Relaxed structures from a DFT study of BuOH adsorbed on Mo(110), with half a layer of O in threefold hollows (2×1)

They can include metastable forms and reference structures, such as a clean host or a free molecule. Learned potentials proposed many of the starting structures, and made any amorphous part.

A slab (C4H10Mo64O9), relaxed in r2SCAN+rVV10 with the first 32 atoms held:
87
Lattice="10.8912 0 0 -3.6304 10.2683 0 0 0 29" pbc="T T F"
Mo 0.908 1.284 5
Mo 3.63 1.284 5
Mo 6.353 1.284 5
Mo 9.076 1.284 5
Mo 0 3.851 5
Mo 2.723 3.851 5
Mo 5.446 3.851 5
Mo 8.168 3.851 5
Mo -0.908 6.418 5
Mo 1.815 6.418 5
Mo 4.538 6.418 5
Mo 7.261 6.418 5
Mo -1.815 8.985 5
Mo 0.908 8.985 5
Mo 3.63 8.985 5
Mo 6.353 8.985 5
Mo 0 0 7.223
Mo 2.723 0 7.223
Mo 5.446 0 7.223
Mo 8.168 0 7.223
Mo -0.908 2.567 7.223
Mo 1.815 2.567 7.223
Mo 4.538 2.567 7.223
Mo 7.261 2.567 7.223
Mo -1.815 5.134 7.223
Mo 0.908 5.134 7.223
Mo 3.63 5.134 7.223
Mo 6.353 5.134 7.223
Mo -2.723 7.701 7.223
Mo 0 7.701 7.223
Mo 2.723 7.701 7.223
Mo 5.446 7.701 7.223
Mo 3.616 1.297 9.427
Mo 9.055 1.297 9.433
Mo 2.703 3.87 9.438
Mo 8.15 3.865 9.428
Mo 1.807 6.422 9.443
Mo 7.243 6.432 9.429
Mo 0.885 9.004 9.418
Mo 6.335 9.006 9.428
Mo 0.903 1.29 9.479
Mo 6.349 1.292 9.486
Mo -0.009 3.853 9.481
Mo 5.43 3.871 9.493
Mo -0.905 6.422 9.481
Mo 4.537 6.427 9.492
Mo -1.823 8.993 9.482
Mo 3.625 8.995 9.475
Mo 5.34 0.075 11.636
Mo 10.78 0.078 11.631
Mo 4.426 2.653 11.629
Mo 9.876 2.66 11.629
Mo 8.966 5.216 11.624
Mo 2.614 7.823 11.587
Mo 8.06 7.783 11.627
Mo 1.814 2.52 11.67
Mo 7.278 2.537 11.699
Mo 0.937 5.141 11.718
Mo 6.372 5.106 11.699
Mo 3.529 5.153 11.704
Mo 0.01 7.681 11.682
Mo 5.461 7.66 11.692
Mo -0.885 10.238 11.696
Mo 4.559 10.242 11.7
O 1.309 0.904 12.812
O 6.745 0.91 12.819
O 0.423 3.46 12.835
O 5.853 3.475 12.823
O -0.525 6.055 12.812
O 4.975 6.058 12.845
O -1.417 8.615 12.817
O 4.038 8.605 12.812
O 2.349 5.171 13.749
H 1.977 4.337 14.081
H 3.357 6.788 14.491
H 0.964 7.401 14.496
C 2.61 6.095 14.872
H 0.037 5.102 15.085
H -1.39 7.13 15.245
C 1.352 6.792 15.323
H 3.063 5.493 15.662
C 0.257 5.866 15.838
C -1.022 6.632 16.146
H 1.646 7.502 16.105
H -1.807 5.969 16.511
H 0.615 5.343 16.732
H -0.849 7.4 16.904

A slab (C4H10Mo64O9), relaxed in r2SCAN+rVV10 with the first 32 atoms held:
87
Lattice="10.8912 0 0 -3.6304 10.2683 0 0 0 29" pbc="T T F"
Mo 0.908 1.284 5
Mo 3.63 1.284 5
Mo 6.353 1.284 5
Mo 9.076 1.284 5
Mo 0 3.851 5
Mo 2.723 3.851 5
Mo 5.446 3.851 5
Mo 8.168 3.851 5
Mo -0.908 6.418 5
Mo 1.815 6.418 5
Mo 4.538 6.418 5
Mo 7.261 6.418 5
Mo -1.815 8.985 5
Mo 0.908 8.985 5
Mo 3.63 8.985 5
Mo 6.353 8.985 5
Mo 0 0 7.223
Mo 2.723 0 7.223
Mo 5.446 0 7.223
Mo 8.168 0 7.223
Mo -0.908 2.567 7.223
Mo 1.815 2.567 7.223
Mo 4.538 2.567 7.223
Mo 7.261 2.567 7.223
Mo -1.815 5.134 7.223
Mo 0.908 5.134 7.223
Mo 3.63 5.134 7.223
Mo 6.353 5.134 7.223
Mo -2.723 7.701 7.223
Mo 0 7.701 7.223
Mo 2.723 7.701 7.223
Mo 5.446 7.701 7.223
Mo 3.612 1.294 9.428
Mo 9.054 1.299 9.43
Mo 2.711 3.872 9.443
Mo 8.147 3.864 9.427
Mo 1.814 6.423 9.442
Mo 7.244 6.434 9.423
Mo 0.888 8.999 9.426
Mo 6.338 9.01 9.422
Mo 0.904 1.293 9.481
Mo 6.344 1.291 9.486
Mo -0.006 3.857 9.481
Mo 5.427 3.872 9.492
Mo -0.912 6.425 9.478
Mo 4.535 6.428 9.49
Mo -1.821 8.993 9.483
Mo 3.624 8.995 9.48
Mo 5.335 0.071 11.636
Mo 10.777 0.08 11.629
Mo 4.417 2.644 11.62
Mo 9.857 2.639 11.628
Mo 8.947 5.218 11.627
Mo 2.616 7.785 11.609
Mo 8.067 7.783 11.622
Mo 1.812 2.522 11.679
Mo 7.269 2.536 11.696
Mo 0.898 5.096 11.671
Mo 6.37 5.108 11.684
Mo 0.02 7.667 11.692
Mo 5.47 7.681 11.674
Mo -0.887 10.233 11.698
Mo 4.551 10.241 11.698
Mo 3.489 5.151 11.767
O 1.305 0.904 12.815
O 6.738 0.909 12.821
O 0.386 3.469 12.808
O 5.847 3.479 12.817
O -0.504 6.037 12.808
O -1.417 8.61 12.813
O 4.033 8.606 12.805
O 5.046 6.107 12.851
O 3.07 5.148 13.991
H 3.898 5.579 14.274
H 3.593 2.522 14.381
H 1.574 3.945 14.669
C 2.548 4.271 15.03
H 5.922 1.795 15.1
H 5.32 4.205 15.173
C 3.469 3.106 15.306
C 4.831 3.504 15.859
H 2.406 4.89 15.921
H 2.958 2.438 16.01
C 5.743 2.301 16.052
H 6.712 2.597 16.456
H 5.298 1.579 16.741
H 4.689 4.031 16.81

A slab (C4H10Mo64O9), relaxed in r2SCAN+rVV10 with the first 32 atoms held:
87
Lattice="10.8912 0 0 -3.6304 10.2683 0 0 0 29" pbc="T T F"
Mo 0.908 1.284 5
Mo 3.63 1.284 5
Mo 6.353 1.284 5
Mo 9.076 1.284 5
Mo 0 3.851 5
Mo 2.723 3.851 5
Mo 5.446 3.851 5
Mo 8.168 3.851 5
Mo -0.908 6.418 5
Mo 1.815 6.418 5
Mo 4.538 6.418 5
Mo 7.261 6.418 5
Mo -1.815 8.985 5
Mo 0.908 8.985 5
Mo 3.63 8.985 5
Mo 6.353 8.985 5
Mo 0 0 7.223
Mo 2.723 0 7.223
Mo 5.446 0 7.223
Mo 8.168 0 7.223
Mo -0.908 2.567 7.223
Mo 1.815 2.567 7.223
Mo 4.538 2.567 7.223
Mo 7.261 2.567 7.223
Mo -1.815 5.134 7.223
Mo 0.908 5.134 7.223
Mo 3.63 5.134 7.223
Mo 6.353 5.134 7.223
Mo -2.723 7.701 7.223
Mo 0 7.701 7.223
Mo 2.723 7.701 7.223
Mo 5.446 7.701 7.223
Mo 3.608 1.302 9.419
Mo 9.059 1.304 9.429
Mo 2.708 3.865 9.427
Mo 8.147 3.864 9.431
Mo 1.795 6.437 9.438
Mo 7.242 6.433 9.429
Mo 0.897 8.989 9.443
Mo 6.336 8.999 9.429
Mo 0.9 1.292 9.482
Mo 6.347 1.294 9.474
Mo -0.005 3.856 9.478
Mo 5.441 3.86 9.486
Mo -0.918 6.419 9.479
Mo 4.522 6.438 9.493
Mo -1.812 8.988 9.483
Mo 3.631 8.995 9.491
Mo 5.338 0.123 11.588
Mo 10.785 0.079 11.628
Mo 4.431 2.645 11.636
Mo 9.872 2.647 11.631
Mo 3.518 5.221 11.634
Mo 8.968 5.224 11.624
Mo 8.062 7.789 11.627
Mo 1.838 2.536 11.696
Mo 7.281 2.542 11.699
Mo 0.907 5.086 11.672
Mo 6.369 5.106 11.699
Mo 0.028 7.701 11.722
Mo 2.625 7.731 11.697
Mo 5.464 7.674 11.7
Mo -0.896 10.246 11.685
Mo 4.554 10.228 11.693
O 1.305 0.914 12.815
O 6.763 0.907 12.812
O 0.402 3.47 12.813
O 5.839 3.478 12.819
O -0.497 6.016 12.829
O 4.946 6.044 12.826
O -1.42 8.624 12.821
O 4.067 8.624 12.849
O 1.402 7.782 13.698
H 1.254 6.911 14.101
H 1.111 9.704 14.35
C 1.567 8.797 14.757
H 2.64 8.958 14.864
H -0.991 10.157 15
H -0.91 7.619 15.107
H -2.387 9.477 15.799
C -1.305 9.591 15.879
C -0.619 8.234 15.963
C 0.905 8.339 16.032
H 1.349 7.379 16.326
H 1.195 9.051 16.813
H -1.09 10.194 16.765
H -0.966 7.704 16.854

A slab (C4H10Mo64O9), relaxed in r2SCAN+rVV10 with the first 32 atoms held:
87
Lattice="10.8912 0 0 -3.6304 10.2683 0 0 0 29" pbc="T T F"
Mo 0.908 1.284 5
Mo 3.63 1.284 5
Mo 6.353 1.284 5
Mo 9.076 1.284 5
Mo 0 3.851 5
Mo 2.723 3.851 5
Mo 5.446 3.851 5
Mo 8.168 3.851 5
Mo -0.908 6.418 5
Mo 1.815 6.418 5
Mo 4.538 6.418 5
Mo 7.261 6.418 5
Mo -1.815 8.985 5
Mo 0.908 8.985 5
Mo 3.63 8.985 5
Mo 6.353 8.985 5
Mo 0 0 7.223
Mo 2.723 0 7.223
Mo 5.446 0 7.223
Mo 8.168 0 7.223
Mo -0.908 2.567 7.223
Mo 1.815 2.567 7.223
Mo 4.538 2.567 7.223
Mo 7.261 2.567 7.223
Mo -1.815 5.134 7.223
Mo 0.908 5.134 7.223
Mo 3.63 5.134 7.223
Mo 6.353 5.134 7.223
Mo -2.723 7.701 7.223
Mo 0 7.701 7.223
Mo 2.723 7.701 7.223
Mo 5.446 7.701 7.223
Mo 3.61 1.295 9.428
Mo 9.053 1.301 9.431
Mo 2.712 3.871 9.444
Mo 8.147 3.863 9.427
Mo 1.814 6.423 9.44
Mo 7.244 6.434 9.423
Mo 0.888 9 9.426
Mo 6.337 9.009 9.421
Mo 0.904 1.293 9.482
Mo 6.343 1.292 9.487
Mo -0.006 3.857 9.481
Mo 5.427 3.871 9.493
Mo -0.914 6.425 9.476
Mo 4.535 6.427 9.49
Mo -1.821 8.993 9.482
Mo 3.624 8.996 9.479
Mo 5.333 0.077 11.634
Mo 10.778 0.08 11.628
Mo 4.42 2.64 11.625
Mo 9.858 2.641 11.63
Mo 8.946 5.214 11.627
Mo 2.616 7.778 11.611
Mo 8.066 7.786 11.62
Mo 1.819 2.525 11.688
Mo 7.268 2.536 11.701
Mo 0.893 5.092 11.661
Mo 6.372 5.106 11.685
Mo 0.017 7.668 11.687
Mo 5.472 7.683 11.672
Mo -0.888 10.233 11.698
Mo 4.551 10.241 11.697
Mo 3.485 5.172 11.771
O 1.3 0.902 12.812
O 6.739 0.907 12.821
O 0.392 3.469 12.811
O 5.833 3.482 12.819
O -0.504 6.036 12.807
O -1.414 8.608 12.813
O 4.035 8.607 12.804
O 5.061 6.107 12.852
O 3.152 5.037 14.015
H 1.646 7.279 14.246
H 3.969 5.507 14.268
H 1.2 4.852 14.575
C 2.098 5.318 14.977
H 2.687 9.482 15.035
H 4.002 7.381 15.125
C 1.922 6.803 15.201
C 3.139 7.504 15.79
H 2.37 4.805 15.904
H 1.055 6.939 15.857
C 2.897 8.994 15.989
H 3.77 9.484 16.421
H 3.401 7.031 16.744
H 2.047 9.167 16.654

A slab (C4H10Mo64O9), relaxed in r2SCAN+rVV10 with the first 32 atoms held:
87
Lattice="10.8912 0 0 -3.6304 10.2683 0 0 0 29" pbc="T T F"
Mo 0.908 1.284 5
Mo 3.63 1.284 5
Mo 6.353 1.284 5
Mo 9.076 1.284 5
Mo 0 3.851 5
Mo 2.723 3.851 5
Mo 5.446 3.851 5
Mo 8.168 3.851 5
Mo -0.908 6.418 5
Mo 1.815 6.418 5
Mo 4.538 6.418 5
Mo 7.261 6.418 5
Mo -1.815 8.985 5
Mo 0.908 8.985 5
Mo 3.63 8.985 5
Mo 6.353 8.985 5
Mo 0 0 7.223
Mo 2.723 0 7.223
Mo 5.446 0 7.223
Mo 8.168 0 7.223
Mo -0.908 2.567 7.223
Mo 1.815 2.567 7.223
Mo 4.538 2.567 7.223
Mo 7.261 2.567 7.223
Mo -1.815 5.134 7.223
Mo 0.908 5.134 7.223
Mo 3.63 5.134 7.223
Mo 6.353 5.134 7.223
Mo -2.723 7.701 7.223
Mo 0 7.701 7.223
Mo 2.723 7.701 7.223
Mo 5.446 7.701 7.223
Mo 3.614 1.31 9.422
Mo 9.058 1.296 9.426
Mo 2.699 3.866 9.43
Mo 8.152 3.86 9.427
Mo 1.793 6.431 9.427
Mo 7.249 6.441 9.444
Mo 0.891 9.002 9.422
Mo 6.351 8.99 9.441
Mo 0.901 1.294 9.481
Mo 6.348 1.291 9.483
Mo -0.011 3.858 9.488
Mo 5.442 3.86 9.48
Mo -0.926 6.438 9.492
Mo 4.531 6.425 9.481
Mo -1.818 8.996 9.489
Mo 3.625 8.991 9.479
Mo 5.343 0.082 11.622
Mo 10.785 0.075 11.617
Mo 4.42 2.647 11.629
Mo 9.872 2.636 11.638
Mo 3.501 5.206 11.629
Mo 8.956 5.198 11.622
Mo 2.594 7.784 11.626
Mo 1.826 2.54 11.7
Mo 7.278 2.528 11.69
Mo 0.915 5.102 11.697
Mo 6.343 5.088 11.668
Mo 0.016 7.676 11.682
Mo 5.438 7.661 11.678
Mo 4.559 10.231 11.694
Mo -0.884 10.25 11.674
Mo 8.021 7.721 11.764
O 1.307 0.906 12.807
O 6.752 0.906 12.813
O 0.382 3.477 12.823
O 5.848 3.47 12.815
O 4.926 6.032 12.81
O -0.502 6.055 12.816
O 4.03 8.602 12.81
O -1.308 8.678 12.848
H 8.082 4.881 13.943
O 7.736 7.518 14.01
H -2.31 7.913 14.288
H 8.209 2.509 14.731
H 6.209 6.356 14.682
C 8.056 5.277 14.976
C 7.242 6.549 14.971
H -1.793 5.481 15.241
H 6.418 4.027 15.569
C 8.238 2.89 15.757
C 7.459 4.195 15.864
H 9.287 3.031 16.027
H 7.244 7.033 15.952
H 7.817 2.118 16.401
H 7.443 4.54 16.904

The free adsorbate (C4H10O), relaxed in r2SCAN+rVV10:
15
C4H10O
C -1.876 0.443 0.78
C -0.625 -0.325 0.376
C 0.463 0.581 -0.188
C 1.745 -0.154 -0.54
O 1.581 -1.099 -1.592
H -2.299 0.975 -0.075
H -2.647 -0.219 1.176
H -1.646 1.185 1.548
H -0.899 -1.081 -0.369
H -0.229 -0.869 1.242
H 0.091 1.093 -1.081
H 0.703 1.357 0.548
H 2.497 0.549 -0.9
H 2.152 -0.645 0.356
H 0.99 -1.79 -1.282

A slab (C4H10Mo64O9), relaxed in rev-vdW-DF2 with the first 32 atoms held:
87
Lattice="10.9054 0 0 -3.6351 10.2817 0 0 0 29.0377" pbc="T T F"
Mo 0.909 1.286 5.007
Mo 3.635 1.286 5.007
Mo 6.361 1.286 5.007
Mo 9.088 1.286 5.007
Mo 0 3.856 5.007
Mo 2.727 3.856 5.007
Mo 5.453 3.856 5.007
Mo 8.179 3.856 5.007
Mo -0.909 6.426 5.007
Mo 1.817 6.426 5.007
Mo 4.544 6.426 5.007
Mo 7.27 6.426 5.007
Mo -1.817 8.997 5.007
Mo 0.909 8.997 5.007
Mo 3.635 8.997 5.007
Mo 6.361 8.997 5.007
Mo 0 0 7.232
Mo 2.727 0 7.232
Mo 5.453 0 7.232
Mo 8.179 0 7.232
Mo -0.909 2.57 7.232
Mo 1.817 2.57 7.232
Mo 4.544 2.57 7.232
Mo 7.27 2.57 7.232
Mo -1.817 5.141 7.232
Mo 0.909 5.141 7.232
Mo 3.635 5.141 7.232
Mo 6.361 5.141 7.232
Mo -2.727 7.711 7.232
Mo 0 7.711 7.232
Mo 2.727 7.711 7.232
Mo 5.453 7.711 7.232
Mo 3.619 1.3 9.438
Mo 9.066 1.301 9.444
Mo 2.706 3.876 9.449
Mo 8.159 3.87 9.439
Mo 7.251 6.441 9.439
Mo 0.885 9.017 9.43
Mo 6.342 9.019 9.438
Mo 0.903 1.292 9.491
Mo 6.355 1.294 9.498
Mo -0.008 3.859 9.495
Mo 5.435 3.876 9.505
Mo -0.908 6.431 9.493
Mo 1.808 6.431 9.454
Mo 4.541 6.436 9.503
Mo -1.827 9.005 9.494
Mo 3.629 9.008 9.487
Mo 10.79 0.086 11.646
Mo 4.429 2.659 11.646
Mo 9.883 2.666 11.647
Mo 8.972 5.227 11.639
Mo 2.615 7.835 11.604
Mo 8.067 7.801 11.641
Mo 5.341 0.084 11.652
Mo 1.809 2.531 11.68
Mo 7.28 2.546 11.71
Mo 6.372 5.117 11.708
Mo 0.924 5.151 11.724
Mo 3.527 5.169 11.719
Mo 0.002 7.696 11.693
Mo 5.461 7.679 11.7
Mo -0.896 10.259 11.706
Mo 4.555 10.261 11.71
O 1.314 0.911 12.837
O 6.759 0.914 12.844
O 5.864 3.483 12.847
O -0.525 6.067 12.835
O -1.415 8.63 12.84
O 4.044 8.618 12.836
O 0.423 3.472 12.859
O 4.989 6.071 12.863
O 2.379 5.161 13.788
H 1.96 4.327 14.094
H 1.08 7.44 14.526
H 3.465 6.714 14.587
C 2.662 6.054 14.939
H 0.024 5.194 15.151
H -1.309 7.308 15.305
C 1.433 6.822 15.372
H 3.061 5.41 15.738
C 0.287 5.959 15.899
H 1.761 7.536 16.15
C -0.956 6.79 16.21
H -1.776 6.159 16.581
H 0.623 5.422 16.805
H -0.744 7.554 16.975

A slab (C4H10Mo64O9), relaxed in vdW-DF2 with the first 32 atoms held:
87
Lattice="11.1831 0 0 -3.7277 10.5435 0 0 0 29.7772" pbc="T T F"
Mo 0.932 1.318 5.134
Mo 3.727 1.318 5.134
Mo 6.523 1.318 5.134
Mo 9.319 1.318 5.134
Mo 0 3.954 5.134
Mo 2.796 3.954 5.134
Mo 5.592 3.954 5.134
Mo 8.387 3.954 5.134
Mo -0.932 6.59 5.134
Mo 1.864 6.59 5.134
Mo 4.66 6.59 5.134
Mo 7.456 6.59 5.134
Mo -1.864 9.226 5.134
Mo 0.932 9.226 5.134
Mo 3.727 9.226 5.134
Mo 6.523 9.226 5.134
Mo 0 0 7.417
Mo 2.796 0 7.417
Mo 5.592 0 7.417
Mo 8.387 0 7.417
Mo -0.932 2.636 7.417
Mo 1.864 2.636 7.417
Mo 4.66 2.636 7.417
Mo 7.456 2.636 7.417
Mo -1.864 5.272 7.417
Mo 0.932 5.272 7.417
Mo 3.727 5.272 7.417
Mo 6.523 5.272 7.417
Mo -2.796 7.907 7.417
Mo 0 7.907 7.417
Mo 2.796 7.907 7.417
Mo 5.592 7.907 7.417
Mo 0.931 1.327 9.737
Mo 3.71 1.33 9.678
Mo 6.518 1.325 9.744
Mo 9.298 1.339 9.689
Mo -0.003 3.96 9.737
Mo 2.783 3.978 9.69
Mo 5.574 3.976 9.747
Mo 8.364 3.969 9.682
Mo -0.936 6.599 9.731
Mo 1.862 6.598 9.689
Mo 4.658 6.598 9.748
Mo 7.437 6.608 9.679
Mo -1.869 9.233 9.739
Mo 0.908 9.245 9.674
Mo 3.725 9.239 9.733
Mo 6.503 9.252 9.675
Mo 11.049 0.08 11.944
Mo 4.518 2.72 11.933
Mo 9.17 5.352 11.943
Mo 2.663 8.005 11.914
Mo 8.258 8 11.939
Mo 5.462 0.076 11.952
Mo 1.873 2.579 11.986
Mo 7.48 2.596 12.016
Mo 10.111 2.728 11.955
Mo 0.927 5.233 11.962
Mo 6.546 5.235 12.005
Mo 0.027 7.869 11.996
Mo 5.622 7.87 11.993
Mo -0.899 10.5 12.012
Mo 4.688 10.508 12.016
Mo 3.568 5.294 12.073
O 1.338 0.916 13.135
O 6.919 0.921 13.142
O 6.001 3.558 13.138
O -0.518 6.192 13.123
O -1.45 8.828 13.138
O 4.14 8.826 13.128
O 0.444 3.566 13.154
O 5.14 6.242 13.156
O 2.909 5.023 14.382
H 2.127 4.472 14.569
H 1.982 7.533 14.957
H 4.16 6.354 15.307
H 0.405 5.597 15.499
C 3.218 5.88 15.567
H -0.515 7.924 15.578
C 2.115 6.901 15.845
C 0.762 6.291 16.268
H 3.37 5.202 16.41
C -0.321 7.363 16.496
H 2.484 7.565 16.637
H -1.262 6.906 16.809
H 0.907 5.706 17.185
H -0.015 8.071 17.271
